Relaxed structures from a DFT study of an adlayer of atomic Ni on Ni-terminated δ-Ni2Si(100) (axes b < a < c)

They can include metastable forms and reference structures, such as a clean host or a free molecule. Learned potentials proposed many of the starting structures, and made any amorphous part.

A slab (Ni60Si24, net moment 1.1 μB), relaxed in rev-vdW-DF2 with the first 32 atoms held:
84
Lattice="10.2355 0 0 -0.551 10.2207 0 0 0 22.5" pbc="T T F"
Ni 0.311 1.679 6
Ni 7.85 4.234 6
Ni 5.154 6.789 6
Ni 2.457 9.344 6
Ni 4.737 0.949 6.646
Ni 2.041 3.504 6.646
Ni 9.58 6.059 6.646
Ni 6.883 8.614 6.646
Si 9.008 0.055 6.872
Si 6.311 2.61 6.872
Si 3.615 5.165 6.872
Si 0.918 7.72 6.872
Si 2.542 1.332 7.232
Si -0.155 3.887 7.232
Si 7.384 6.443 7.232
Si 4.687 8.998 7.232
Ni 8.507 2.226 7.459
Ni 5.81 4.782 7.459
Ni 3.114 7.337 7.459
Ni 0.417 9.892 7.459
Ni 6.777 0.401 8.104
Ni 4.081 2.956 8.104
Ni 1.384 5.511 8.104
Ni 8.923 8.067 8.104
Ni 0.762 2.154 8.508
Ni 8.3 4.709 8.508
Ni 5.604 7.264 8.508
Ni 2.907 9.819 8.508
Ni 9.268 0.329 9.154
Ni 6.571 2.884 9.154
Ni 3.874 5.439 9.154
Ni 1.178 7.994 9.154
Si 2.268 3.746 9.292
Si 4.982 1.204 9.391
Si 9.815 6.312 9.357
Si 7.138 8.879 9.405
Si 6.066 5.081 9.737
Si 3.394 7.613 9.729
Si 8.766 2.481 9.771
Si 0.666 10.162 9.764
Ni 2.775 1.586 10.041
Ni 0.078 4.127 10.043
Ni 7.637 6.712 10.086
Ni 4.949 9.271 10.058
Ni 4.527 3.439 10.523
Ni 1.842 5.98 10.523
Ni 7.268 0.848 10.566
Ni 9.345 8.584 10.554
Ni 7.829 4.278 10.933
Ni 2.514 9.336 10.936
Ni 0.351 1.697 10.979
Ni 5.187 6.847 10.973
Ni 2.059 3.554 11.525
Ni 9.612 5.971 11.601
Ni 4.647 0.975 11.66
Ni 6.932 8.658 11.68
Si 6.279 2.64 11.829
Si 3.659 5.204 11.818
Si 0.963 7.693 11.793
Ni 8.544 2.309 12.259
Ni 0.511 9.912 12.285
Si 9.008 0.063 12.442
Ni 5.86 4.869 12.448
Ni 3.195 7.407 12.471
Si 4.756 9.098 12.479
Si 2.547 1.528 12.571
Si 7.519 6.499 12.56
Si 0.027 3.955 12.69
Ni 9.12 8.045 12.93
Ni 6.702 0.599 12.968
Ni 4.224 3.087 13.005
Ni 1.584 5.658 13.009
Ni 8.123 4.44 13.394
Ni 5.547 7.189 13.425
Ni 2.736 9.733 13.356
Ni 0.394 1.773 13.486
Ni 2.051 3.493 13.944
Ni 6.525 2.829 13.994
Ni 3.854 5.359 13.963
Ni 9.733 6.036 14.041
Ni 1.138 7.965 13.955
Ni 7.272 9.028 14.111
Ni 8.447 1.213 14.442
Ni 9.632 9.792 14.455

A slab (Ni62Si24, net moment 3 μB), relaxed in rev-vdW-DF2 with the first 32 atoms held:
86
Lattice="10.2355 0 0 -0.551 10.2207 0 0 0 22.5" pbc="T T F"
Ni 0.311 1.679 6
Ni 7.85 4.234 6
Ni 5.154 6.789 6
Ni 2.457 9.344 6
Ni 4.737 0.949 6.646
Ni 2.041 3.504 6.646
Ni 9.58 6.059 6.646
Ni 6.883 8.614 6.646
Si 9.008 0.055 6.872
Si 6.311 2.61 6.872
Si 3.615 5.165 6.872
Si 0.918 7.72 6.872
Si 2.542 1.332 7.232
Si -0.155 3.887 7.232
Si 7.384 6.443 7.232
Si 4.687 8.998 7.232
Ni 8.507 2.226 7.459
Ni 5.81 4.782 7.459
Ni 3.114 7.337 7.459
Ni 0.417 9.892 7.459
Ni 6.777 0.401 8.104
Ni 4.081 2.956 8.104
Ni 1.384 5.511 8.104
Ni 8.923 8.067 8.104
Ni 0.762 2.154 8.508
Ni 8.3 4.709 8.508
Ni 5.604 7.264 8.508
Ni 2.907 9.819 8.508
Ni 9.268 0.329 9.154
Ni 6.571 2.884 9.154
Ni 3.874 5.439 9.154
Ni 1.178 7.994 9.154
Si 2.27 3.744 9.302
Si 4.978 1.209 9.4
Si 9.829 6.309 9.362
Si 7.137 8.893 9.398
Si 6.063 5.073 9.73
Si 3.397 7.615 9.726
Si 8.764 2.48 9.773
Si 0.662 10.16 9.768
Ni 0.076 4.12 10.04
Ni 7.65 6.723 10.004
Ni 2.767 1.583 10.053
Ni 4.948 9.279 10.05
Ni 4.518 3.426 10.537
Ni 1.83 5.983 10.508
Ni 7.281 0.847 10.581
Ni 9.338 8.593 10.579
Ni 7.84 4.285 10.934
Ni 2.511 9.331 10.937
Ni 0.329 1.682 10.992
Ni 5.209 6.863 10.976
Ni 2.042 3.543 11.54
Ni 9.614 5.954 11.62
Ni 4.638 0.972 11.676
Ni 6.935 8.686 11.681
Si 6.278 2.612 11.823
Si 3.642 5.204 11.786
Si 0.947 7.689 11.797
Ni 8.535 2.332 12.305
Ni 5.821 4.823 12.333
Si 7.446 6.487 12.338
Ni 0.515 9.9 12.299
Si 9.023 0.062 12.45
Ni 3.2 7.41 12.463
Si 4.755 9.09 12.472
Si 2.549 1.535 12.594
Si 0.008 3.947 12.734
Ni 6.698 0.595 12.982
Ni 1.611 5.65 12.955
Ni 9.107 8.003 12.963
Ni 4.229 3.081 13.057
Ni 8.119 4.526 13.422
Ni 2.738 9.731 13.361
Ni 0.402 1.752 13.499
Ni 5.534 7.173 13.465
Ni 6.588 2.813 14.008
Ni 2.025 3.512 13.962
Ni 3.805 5.389 13.964
Ni 1.176 7.936 13.957
Ni 9.874 6.004 14.125
Ni 7.278 9.066 14.171
Ni 8.449 1.189 14.468
Ni 9.635 9.764 14.474
Ni 7.679 6.737 14.571
Ni 6.052 5.05 14.667

A slab (Ni62Si24, net moment 2.2 μB), relaxed in rev-vdW-DF2 with the first 32 atoms held:
86
Lattice="10.2355 0 0 -0.551 10.2207 0 0 0 22.5" pbc="T T F"
Ni 0.311 1.679 6
Ni 7.85 4.234 6
Ni 5.154 6.789 6
Ni 2.457 9.344 6
Ni 4.737 0.949 6.646
Ni 2.041 3.504 6.646
Ni 9.58 6.059 6.646
Ni 6.883 8.614 6.646
Si 9.008 0.055 6.872
Si 6.311 2.61 6.872
Si 3.615 5.165 6.872
Si 0.918 7.72 6.872
Si 2.542 1.332 7.232
Si -0.155 3.887 7.232
Si 7.384 6.443 7.232
Si 4.687 8.998 7.232
Ni 8.507 2.226 7.459
Ni 5.81 4.782 7.459
Ni 3.114 7.337 7.459
Ni 0.417 9.892 7.459
Ni 6.777 0.401 8.104
Ni 4.081 2.956 8.104
Ni 1.384 5.511 8.104
Ni 8.923 8.067 8.104
Ni 0.762 2.154 8.508
Ni 8.3 4.709 8.508
Ni 5.604 7.264 8.508
Ni 2.907 9.819 8.508
Ni 9.268 0.329 9.154
Ni 6.571 2.884 9.154
Ni 3.874 5.439 9.154
Ni 1.178 7.994 9.154
Si 9.827 6.302 9.339
Si 7.113 8.874 9.339
Si 4.969 1.2 9.359
Si 2.279 3.748 9.36
Si 8.773 2.508 9.749
Si 6.07 5.056 9.738
Si 3.381 7.618 9.749
Si 0.677 10.166 9.751
Ni 7.643 6.715 9.995
Ni 2.783 1.586 10.084
Ni 0.095 4.14 10.074
Ni 4.926 9.26 10.073
Ni 7.235 0.874 10.53
Ni 1.831 5.994 10.53
Ni 4.52 3.42 10.561
Ni 9.373 8.542 10.573
Ni 0.34 1.701 10.944
Ni 7.896 4.287 10.942
Ni 5.204 6.838 10.941
Ni 2.478 9.374 10.945
Ni 4.741 0.956 11.619
Ni 2.049 3.506 11.62
Ni 9.616 6.068 11.6
Ni 6.891 8.649 11.6
Si 9.048 0.089 11.846
Si 6.35 2.637 11.821
Si 3.639 5.205 11.821
Si 0.95 7.763 11.847
Ni 5.854 4.828 12.269
Ni 8.592 2.335 12.392
Si 7.476 6.539 12.366
Ni 3.216 7.428 12.393
Ni 0.475 9.955 12.412
Si 2.695 1.494 12.673
Si -0.025 4.041 12.685
Si 4.831 9.137 12.683
Ni 6.939 0.604 12.968
Ni 1.577 5.684 12.968
Ni 4.255 3.14 13.108
Ni 9.032 8.181 13.097
Ni 0.567 1.934 13.381
Ni 8.079 4.53 13.423
Ni 5.436 7.036 13.421
Ni 2.695 9.613 13.382
Ni 9.171 0.301 13.992
Ni 4.845 0.995 14.037
Ni 6.561 2.748 14.006
Ni 2.083 3.615 14.038
Ni 3.74 5.424 14.007
Ni 1.153 7.896 13.993
Ni 9.79 6.076 14.068
Ni 6.889 8.826 14.066
Ni 5.965 4.944 14.632
Ni 7.579 6.65 14.602

A slab (Ni62Si24, net moment 2.9 μB), relaxed in rev-vdW-DF2 with the first 32 atoms held:
86
Lattice="10.2355 0 0 -0.551 10.2207 0 0 0 22.5" pbc="T T F"
Ni 0.311 1.679 6
Ni 7.85 4.234 6
Ni 5.154 6.789 6
Ni 2.457 9.344 6
Ni 4.737 0.949 6.646
Ni 2.041 3.504 6.646
Ni 9.58 6.059 6.646
Ni 6.883 8.614 6.646
Si 9.008 0.055 6.872
Si 6.311 2.61 6.872
Si 3.615 5.165 6.872
Si 0.918 7.72 6.872
Si 2.542 1.332 7.232
Si -0.155 3.887 7.232
Si 7.384 6.443 7.232
Si 4.687 8.998 7.232
Ni 8.507 2.226 7.459
Ni 5.81 4.782 7.459
Ni 3.114 7.337 7.459
Ni 0.417 9.892 7.459
Ni 6.777 0.401 8.104
Ni 4.081 2.956 8.104
Ni 1.384 5.511 8.104
Ni 8.923 8.067 8.104
Ni 0.762 2.154 8.508
Ni 8.3 4.709 8.508
Ni 5.604 7.264 8.508
Ni 2.907 9.819 8.508
Ni 9.268 0.329 9.154
Ni 6.571 2.884 9.154
Ni 3.874 5.439 9.154
Ni 1.178 7.994 9.154
Si 9.836 6.302 9.347
Si 7.108 8.873 9.35
Si 4.981 1.198 9.353
Si 2.294 3.787 9.445
Si 8.785 2.507 9.749
Si 6.055 5.038 9.746
Si 0.673 10.177 9.73
Si 3.363 7.596 9.783
Ni 2.806 1.622 10.003
Ni 7.626 6.706 9.993
Ni 0.109 4.146 10.086
Ni 4.905 9.23 10.059
Ni 7.209 0.875 10.503
Ni 9.376 8.527 10.523
Ni 4.494 3.489 10.604
Ni 1.885 5.957 10.58
Ni 7.882 4.268 10.946
Ni 0.383 1.729 10.956
Ni 5.156 6.731 10.971
Ni 2.457 9.427 10.952
Ni 4.769 0.908 11.613
Ni 9.591 6.057 11.6
Ni 6.798 8.619 11.609
Si 9.003 0.067 11.778
Si 6.332 2.617 11.81
Ni 2.097 3.577 11.76
Si 0.939 7.729 11.832
Si 2.606 1.397 12.335
Si 7.401 6.482 12.348
Ni 3.172 7.476 12.341
Ni 0.404 9.92 12.322
Ni 8.622 2.308 12.386
Ni 5.88 4.755 12.42
Si 3.697 5.228 12.443
Si -0.025 4.038 12.614
Si 4.804 9.131 12.822
Ni 6.979 0.584 12.921
Ni 8.928 8.148 12.899
Ni 1.537 5.698 13.023
Ni 4.221 2.992 13.064
Ni 0.636 1.99 13.414
Ni 8.128 4.524 13.411
Ni 5.383 6.988 13.391
Ni 2.656 9.661 13.458
Ni 9.146 0.316 13.981
Ni 6.608 2.755 13.969
Ni 1.076 7.925 14.017
Ni 4.997 0.934 14.113
Ni 9.718 6.158 14.095
Ni 6.865 8.804 14.126
Ni 2.781 1.596 14.542
Ni 7.47 6.577 14.604
Ni 0.572 10.151 14.717
Ni 9.125 8.363 15.131

A slab (Ni62Si24, net moment 1.7 μB), relaxed in rev-vdW-DF2 with the first 32 atoms held:
86
Lattice="10.2355 0 0 -0.551 10.2207 0 0 0 22.5" pbc="T T F"
Ni 0.311 1.679 6
Ni 7.85 4.234 6
Ni 5.154 6.789 6
Ni 2.457 9.344 6
Ni 4.737 0.949 6.646
Ni 2.041 3.504 6.646
Ni 9.58 6.059 6.646
Ni 6.883 8.614 6.646
Si 9.008 0.055 6.872
Si 6.311 2.61 6.872
Si 3.615 5.165 6.872
Si 0.918 7.72 6.872
Si 2.542 1.332 7.232
Si -0.155 3.887 7.232
Si 7.384 6.443 7.232
Si 4.687 8.998 7.232
Ni 8.507 2.226 7.459
Ni 5.81 4.782 7.459
Ni 3.114 7.337 7.459
Ni 0.417 9.892 7.459
Ni 6.777 0.401 8.104
Ni 4.081 2.956 8.104
Ni 1.384 5.511 8.104
Ni 8.923 8.067 8.104
Ni 0.762 2.154 8.508
Ni 8.3 4.709 8.508
Ni 5.604 7.264 8.508
Ni 2.907 9.819 8.508
Ni 9.268 0.329 9.154
Ni 6.571 2.884 9.154
Ni 3.874 5.439 9.154
Ni 1.178 7.994 9.154
Si 9.823 6.298 9.343
Si 5.003 1.211 9.385
Si 2.278 3.762 9.362
Si 7.108 8.884 9.365
Si 0.68 10.153 9.728
Si 8.744 2.497 9.788
Si 6.051 5.023 9.762
Si 3.378 7.632 9.754
Ni 2.812 1.607 9.991
Ni 7.631 6.704 9.981
Ni 0.068 4.122 10.071
Ni 4.924 9.264 10.107
Ni 7.197 0.899 10.535
Ni 1.834 5.974 10.492
Ni 4.554 3.401 10.597
Ni 9.353 8.515 10.577
Ni 0.395 1.683 10.936
Ni 5.201 6.82 10.933
Ni 7.835 4.287 10.961
Ni 2.491 9.434 10.967
Ni 4.826 1.039 11.643
Ni 2.004 3.521 11.622
Ni 9.607 6.028 11.608
Ni 6.887 8.624 11.627
Si 9.037 0.092 11.772
Si 3.629 5.193 11.797
Si 0.952 7.734 11.793
Si 2.606 1.378 12.331
Ni 8.61 2.324 12.29
Si 7.449 6.477 12.329
Ni 0.415 9.866 12.347
Ni 5.79 4.828 12.364
Ni 3.217 7.465 12.371
Si 6.34 2.691 12.696
Si -0.049 4.009 12.748
Si 4.819 9.169 12.694
Ni 7.019 0.566 12.944
Ni 1.577 5.724 12.889
Ni 4.075 3.101 13.103
Ni 9.021 8.093 13.152
Ni 0.579 1.895 13.417
Ni 8.001 4.454 13.395
Ni 5.425 7.047 13.388
Ni 2.707 9.659 13.456
Ni 9.177 0.213 13.959
Ni 3.729 5.461 13.962
Ni 1.172 7.843 13.977
Ni 4.99 1.026 14.052
Ni 1.933 3.777 14.129
Ni 9.799 5.936 14.097
Ni 6.842 8.799 14.104
Ni 7.561 6.586 14.528
Ni 2.731 1.593 14.56
Ni 0.616 10.057 14.688

A slab (Ni64Si24, net moment 3.2 μB), relaxed in rev-vdW-DF2 with the first 32 atoms held:
88
Lattice="10.2355 0 0 -0.551 10.2207 0 0 0 22.5" pbc="T T F"
Ni 0.311 1.679 6
Ni 7.85 4.234 6
Ni 5.154 6.789 6
Ni 2.457 9.344 6
Ni 4.737 0.949 6.646
Ni 2.041 3.504 6.646
Ni 9.58 6.059 6.646
Ni 6.883 8.614 6.646
Si 9.008 0.055 6.872
Si 6.311 2.61 6.872
Si 3.615 5.165 6.872
Si 0.918 7.72 6.872
Si 2.542 1.332 7.232
Si -0.155 3.887 7.232
Si 7.384 6.443 7.232
Si 4.687 8.998 7.232
Ni 8.507 2.226 7.459
Ni 5.81 4.782 7.459
Ni 3.114 7.337 7.459
Ni 0.417 9.892 7.459
Ni 6.777 0.401 8.104
Ni 4.081 2.956 8.104
Ni 1.384 5.511 8.104
Ni 8.923 8.067 8.104
Ni 0.762 2.154 8.508
Ni 8.3 4.709 8.508
Ni 5.604 7.264 8.508
Ni 2.907 9.819 8.508
Ni 9.268 0.329 9.154
Ni 6.571 2.884 9.154
Ni 3.874 5.439 9.154
Ni 1.178 7.994 9.154
Si 4.979 1.212 9.394
Si 2.283 3.744 9.362
Si 9.831 6.308 9.355
Si 7.131 8.9 9.406
Si 6.056 5.066 9.738
Si 3.401 7.62 9.723
Si 8.759 2.475 9.758
Si 0.659 10.159 9.78
Ni 2.767 1.573 10.032
Ni 7.645 6.724 9.991
Ni 0.093 4.117 10.056
Ni 4.947 9.288 10.079
Ni 1.84 5.988 10.484
Ni 7.257 0.877 10.588
Ni 4.522 3.407 10.564
Ni 9.328 8.587 10.592
Ni 7.85 4.251 10.916
Ni 2.53 9.336 10.937
Ni 0.296 1.693 10.983
Ni 5.211 6.882 10.962
Ni 2.059 3.428 11.627
Ni 9.592 5.97 11.605
Ni 4.632 1.002 11.658
Ni 6.922 8.697 11.688
Si 3.604 5.184 11.799
Si 0.959 7.7 11.803
Si 6.276 2.64 11.931
Ni 0.531 9.918 12.243
Ni 5.804 4.862 12.258
Si 7.425 6.53 12.324
Ni 8.524 2.303 12.362
Ni 3.212 7.402 12.43
Si 9.057 0.024 12.471
Si -0.017 3.929 12.577
Si 4.729 9.137 12.553
Si 2.651 1.546 12.917
Ni 1.575 5.653 12.881
Ni 6.773 0.564 12.978
Ni 9.142 7.946 12.998
Ni 4.204 3.223 13.164
Ni 8.037 4.562 13.324
Ni 2.642 9.601 13.418
Ni 0.449 1.682 13.482
Ni 5.519 7.183 13.464
Ni 3.726 5.49 13.993
Ni 1.152 7.803 14
Ni 4.747 1.076 14.09
Ni 6.636 2.751 14.132
Ni 1.818 3.608 14.093
Ni 9.915 5.752 14.229
Ni 7.305 8.997 14.174
Ni 8.514 1.118 14.533
Ni 9.705 9.706 14.465
Ni 5.981 5.012 14.606
Ni 7.703 6.662 14.563
Ni 9.499 3.337 14.683

A slab (Ni64Si24), relaxed in rev-vdW-DF2 with the first 32 atoms held:
88
Lattice="10.2355 0 0 -0.551 10.2207 0 0 0 22.5" pbc="T T F"
Ni 0.311 1.679 6
Ni 7.85 4.234 6
Ni 5.154 6.789 6
Ni 2.457 9.344 6
Ni 4.737 0.949 6.646
Ni 2.041 3.504 6.646
Ni 9.58 6.059 6.646
Ni 6.883 8.614 6.646
Si 9.008 0.055 6.872
Si 6.311 2.61 6.872
Si 3.615 5.165 6.872
Si 0.918 7.72 6.872
Si 2.542 1.332 7.232
Si -0.155 3.887 7.232
Si 7.384 6.443 7.232
Si 4.687 8.998 7.232
Ni 8.507 2.226 7.459
Ni 5.81 4.782 7.459
Ni 3.114 7.337 7.459
Ni 0.417 9.892 7.459
Ni 6.777 0.401 8.104
Ni 4.081 2.956 8.104
Ni 1.384 5.511 8.104
Ni 8.923 8.067 8.104
Ni 0.762 2.154 8.508
Ni 8.3 4.709 8.508
Ni 5.604 7.264 8.508
Ni 2.907 9.819 8.508
Ni 9.268 0.329 9.154
Ni 6.571 2.884 9.154
Ni 3.874 5.439 9.154
Ni 1.178 7.994 9.154
Si 4.967 1.235 9.392
Si 2.293 3.76 9.391
Si 9.854 6.3 9.381
Si 7.137 8.892 9.384
Si 6.023 5.072 9.744
Si 8.761 2.462 9.78
Si 3.384 7.563 9.772
Si 0.645 10.159 9.778
Ni 7.67 6.717 9.963
Ni 4.936 9.3 9.989
Ni 2.751 1.582 10.104
Ni 0.093 4.102 10.088
Ni 4.498 3.369 10.534
Ni 1.81 5.951 10.522
Ni 7.227 0.879 10.593
Ni 9.361 8.564 10.607
Ni 7.829 4.259 10.898
Ni 5.3 6.993 10.915
Ni 2.501 9.326 10.897
Ni 0.345 1.708 11.016
Ni 2.158 3.615 11.639
Ni 9.585 5.94 11.632
Ni 4.656 0.958 11.651
Ni 6.973 8.716 11.657
Si 0.97 7.665 11.849
Si 6.266 2.685 11.951
Ni 5.654 4.921 12.08
Ni 8.495 2.29 12.326
Si 7.396 6.505 12.299
Ni 3.235 7.259 12.259
Ni 0.524 9.882 12.318
Si 4.776 9.046 12.409
Si 9.035 0.024 12.513
Si 2.59 1.527 12.645
Si -0.006 3.9 12.628
Ni 6.699 0.542 12.995
Ni 1.549 5.645 12.986
Ni 9.099 7.922 13.019
Ni 4.244 3.133 13.087
Ni 7.872 4.51 13.295
Ni 2.757 9.458 13.283
Si 3.708 5.299 13.41
Ni 5.459 7.127 13.418
Ni 0.316 1.665 13.501
Ni 1.894 3.413 14.048
Ni 1.103 7.896 14.042
Ni 4.574 1.045 14.139
Ni 6.574 2.658 14.179
Ni 9.771 5.747 14.168
Ni 7.218 8.944 14.153
Ni 5.723 4.904 14.437
Ni 7.546 6.588 14.544
Ni 9.605 9.68 14.542
Ni 8.414 1.068 14.557
Ni 2.08 0.621 14.661
Ni 9.328 3.322 14.661

A slab (Ni64Si24, net moment 4.2 μB), relaxed in rev-vdW-DF2 with the first 32 atoms held:
88
Lattice="10.2355 0 0 -0.551 10.2207 0 0 0 22.5" pbc="T T F"
Ni 0.311 1.679 6
Ni 7.85 4.234 6
Ni 5.154 6.789 6
Ni 2.457 9.344 6
Ni 4.737 0.949 6.646
Ni 2.041 3.504 6.646
Ni 9.58 6.059 6.646
Ni 6.883 8.614 6.646
Si 9.008 0.055 6.872
Si 6.311 2.61 6.872
Si 3.615 5.165 6.872
Si 0.918 7.72 6.872
Si 2.542 1.332 7.232
Si -0.155 3.887 7.232
Si 7.384 6.443 7.232
Si 4.687 8.998 7.232
Ni 8.507 2.226 7.459
Ni 5.81 4.782 7.459
Ni 3.114 7.337 7.459
Ni 0.417 9.892 7.459
Ni 6.777 0.401 8.104
Ni 4.081 2.956 8.104
Ni 1.384 5.511 8.104
Ni 8.923 8.067 8.104
Ni 0.762 2.154 8.508
Ni 8.3 4.709 8.508
Ni 5.604 7.264 8.508
Ni 2.907 9.819 8.508
Ni 9.268 0.329 9.154
Ni 6.571 2.884 9.154
Ni 3.874 5.439 9.154
Ni 1.178 7.994 9.154
Si 2.265 3.763 9.318
Si 4.984 1.189 9.366
Si 7.138 8.887 9.368
Si 9.847 6.329 9.459
Si 6.077 5.059 9.728
Si 8.76 2.504 9.768
Si 3.376 7.594 9.758
Si 0.632 10.136 9.773
Ni 2.764 1.573 10.014
Ni 7.65 6.723 10.009
Ni 0.083 4.149 10.085
Ni 4.934 9.242 10.074
Ni 4.513 3.425 10.494
Ni 7.279 0.845 10.551
Ni 1.794 6.033 10.574
Ni 9.368 8.492 10.582
Ni 2.463 9.328 10.927
Ni 0.302 1.72 10.976
Ni 7.886 4.331 10.957
Ni 5.256 6.817 10.965
Ni 4.669 0.878 11.616
Ni 2.039 3.485 11.553
Ni 6.921 8.712 11.614
Si 6.297 2.609 11.73
Si 3.646 5.156 11.823
Ni 9.635 6.05 11.754
Ni 0.42 9.896 12.175
Ni 5.855 4.787 12.336
Ni 3.23 7.355 12.271
Ni 8.51 2.369 12.359
Si 7.4 6.53 12.354
Si 8.997 0.149 12.52
Si 2.544 1.398 12.485
Si 0.943 7.71 12.455
Si 0 3.858 12.708
Si 4.808 9.092 12.668
Ni 4.165 3.027 12.868
Ni 6.82 0.646 12.959
Ni 1.567 5.492 12.97
Ni 8.918 8.207 13.035
Ni 2.654 9.507 13.362
Ni 0.42 1.663 13.479
Ni 8.186 4.615 13.454
Ni 5.381 7.002 13.494
Ni 6.45 2.818 13.952
Ni 6.801 8.861 14.047
Ni 4.77 0.999 14.104
Ni 2.06 3.392 14.062
Ni 3.711 5.298 14.072
Ni -0.162 6.549 14.267
Ni 2.155 7.309 14.441
Ni 0.532 9.095 14.437
Ni 7.658 6.703 14.58
Ni 2.457 1.119 14.741
Ni 6.005 4.988 14.736
Ni 4.269 3.137 15.139

A slab (Ni64Si24, net moment 2.8 μB), relaxed in rev-vdW-DF2 with the first 32 atoms held:
88
Lattice="10.2355 0 0 -0.551 10.2207 0 0 0 22.5" pbc="T T F"
Ni 0.311 1.679 6
Ni 7.85 4.234 6
Ni 5.154 6.789 6
Ni 2.457 9.344 6
Ni 4.737 0.949 6.646
Ni 2.041 3.504 6.646
Ni 9.58 6.059 6.646
Ni 6.883 8.614 6.646
Si 9.008 0.055 6.872
Si 6.311 2.61 6.872
Si 3.615 5.165 6.872
Si 0.918 7.72 6.872
Si 2.542 1.332 7.232
Si -0.155 3.887 7.232
Si 7.384 6.443 7.232
Si 4.687 8.998 7.232
Ni 8.507 2.226 7.459
Ni 5.81 4.782 7.459
Ni 3.114 7.337 7.459
Ni 0.417 9.892 7.459
Ni 6.777 0.401 8.104
Ni 4.081 2.956 8.104
Ni 1.384 5.511 8.104
Ni 8.923 8.067 8.104
Ni 0.762 2.154 8.508
Ni 8.3 4.709 8.508
Ni 5.604 7.264 8.508
Ni 2.907 9.819 8.508
Ni 9.268 0.329 9.154
Ni 6.571 2.884 9.154
Ni 3.874 5.439 9.154
Ni 1.178 7.994 9.154
Si 4.984 1.195 9.36
Si 2.274 3.763 9.36
Si 9.826 6.306 9.36
Si 7.116 8.874 9.36
Si 6.063 5.048 9.74
Si 0.67 10.159 9.74
Si 8.774 2.509 9.756
Si 3.381 7.619 9.756
Ni 2.796 1.6 10.003
Ni 7.638 6.711 10.003
Ni 0.085 4.141 10.073
Ni 4.928 9.251 10.073
Ni 7.228 0.877 10.514
Ni 1.834 5.987 10.514
Ni 4.516 3.415 10.587
Ni 9.358 8.525 10.587
Ni 0.362 1.708 10.949
Ni 7.877 4.286 10.949
Ni 5.204 6.819 10.949
Ni 2.484 9.397 10.949
Ni 4.763 0.937 11.631
Ni 2.029 3.528 11.631
Ni 9.606 6.047 11.631
Ni 6.871 8.638 11.632
Si 9.029 0.09 11.837
Si 6.345 2.633 11.838
Si 3.636 5.2 11.838
Si 0.951 7.744 11.838
Ni 5.827 4.799 12.306
Ni 0.433 9.909 12.306
Si 2.627 1.422 12.368
Ni 8.618 2.345 12.396
Si 7.469 6.532 12.368
Ni 3.224 7.456 12.396
Si -0.018 4.033 12.774
Si 4.824 9.144 12.774
Ni 6.974 0.609 12.918
Ni 1.581 5.72 12.918
Ni 4.193 3.073 13.164
Ni 9.035 8.183 13.164
Ni 0.598 1.913 13.428
Ni 8.067 4.534 13.429
Ni 5.44 7.023 13.428
Ni 2.674 9.644 13.429
Ni 9.116 0.329 14.017
Ni 6.579 2.731 14.017
Ni 3.722 5.439 14.017
Ni 1.185 7.841 14.017
Ni 4.974 0.927 14.117
Ni 2.007 3.74 14.115
Ni 9.816 6.037 14.117
Ni 6.849 8.85 14.115
Ni 2.741 1.543 14.595
Ni 7.583 6.653 14.595
Ni 5.956 4.934 14.655
Ni 0.564 10.045 14.655

A slab (Ni66Si24, net moment 5.1 μB), relaxed in rev-vdW-DF2 with the first 32 atoms held:
90
Lattice="10.2355 0 0 -0.551 10.2207 0 0 0 22.5" pbc="T T F"
Ni 0.311 1.679 6
Ni 7.85 4.234 6
Ni 5.154 6.789 6
Ni 2.457 9.344 6
Ni 4.737 0.949 6.646
Ni 2.041 3.504 6.646
Ni 9.58 6.059 6.646
Ni 6.883 8.614 6.646
Si 9.008 0.055 6.872
Si 6.311 2.61 6.872
Si 3.615 5.165 6.872
Si 0.918 7.72 6.872
Si 2.542 1.332 7.232
Si -0.155 3.887 7.232
Si 7.384 6.443 7.232
Si 4.687 8.998 7.232
Ni 8.507 2.226 7.459
Ni 5.81 4.782 7.459
Ni 3.114 7.337 7.459
Ni 0.417 9.892 7.459
Ni 6.777 0.401 8.104
Ni 4.081 2.956 8.104
Ni 1.384 5.511 8.104
Ni 8.923 8.067 8.104
Ni 0.762 2.154 8.508
Ni 8.3 4.709 8.508
Ni 5.604 7.264 8.508
Ni 2.907 9.819 8.508
Ni 9.268 0.329 9.154
Ni 6.571 2.884 9.154
Ni 3.874 5.439 9.154
Ni 1.178 7.994 9.154
Si 4.988 1.195 9.371
Si 2.273 3.767 9.371
Si 9.83 6.305 9.371
Si 7.115 8.878 9.371
Si 6.068 5.054 9.736
Si 0.675 10.165 9.736
Si 8.77 2.504 9.764
Si 3.377 7.615 9.764
Ni 2.8 1.604 10.003
Ni 7.642 6.715 10.003
Ni 0.079 4.135 10.053
Ni 4.922 9.245 10.053
Ni 7.223 0.872 10.528
Ni 1.83 5.982 10.528
Ni 4.527 3.427 10.551
Ni 9.369 8.537 10.551
Ni 0.355 1.697 10.96
Ni 7.866 4.279 10.96
Ni 5.197 6.807 10.96
Ni 2.472 9.389 10.96
Ni 4.776 0.896 11.649
Ni 1.986 3.54 11.649
Ni 9.619 6.006 11.649
Ni 6.828 8.65 11.649
Si 9.017 0.095 11.847
Si 6.351 2.621 11.847
Si 3.624 5.205 11.847
Si 0.957 7.732 11.847
Si 2.599 1.392 12.343
Ni 5.826 4.798 12.328
Si 7.441 6.503 12.343
Ni 0.433 9.909 12.328
Ni 8.645 2.373 12.444
Ni 3.252 7.483 12.444
Ni 4.147 3.027 12.949
Si 0.022 4.073 12.927
Ni 8.99 8.137 12.949
Si 4.864 9.184 12.927
Ni 7.002 0.638 12.968
Ni 1.609 5.749 12.968
Ni 0.644 1.944 13.446
Ni 8.097 4.581 13.446
Ni 5.487 7.054 13.446
Ni 2.704 9.691 13.446
Ni 9.189 0.327 14.044
Ni 6.574 2.806 14.044
Ni 3.796 5.437 14.044
Ni 1.18 7.916 14.044
Ni 4.991 1.027 14.181
Ni 2.105 3.762 14.181
Ni 9.834 6.137 14.181
Ni 6.947 8.872 14.181
Ni 2.771 1.574 14.64
Ni 7.613 6.684 14.64
Ni 6.024 5.008 14.736
Ni 0.631 10.118 14.736
Ni 4.395 3.288 15.191
Ni 9.237 8.398 15.191
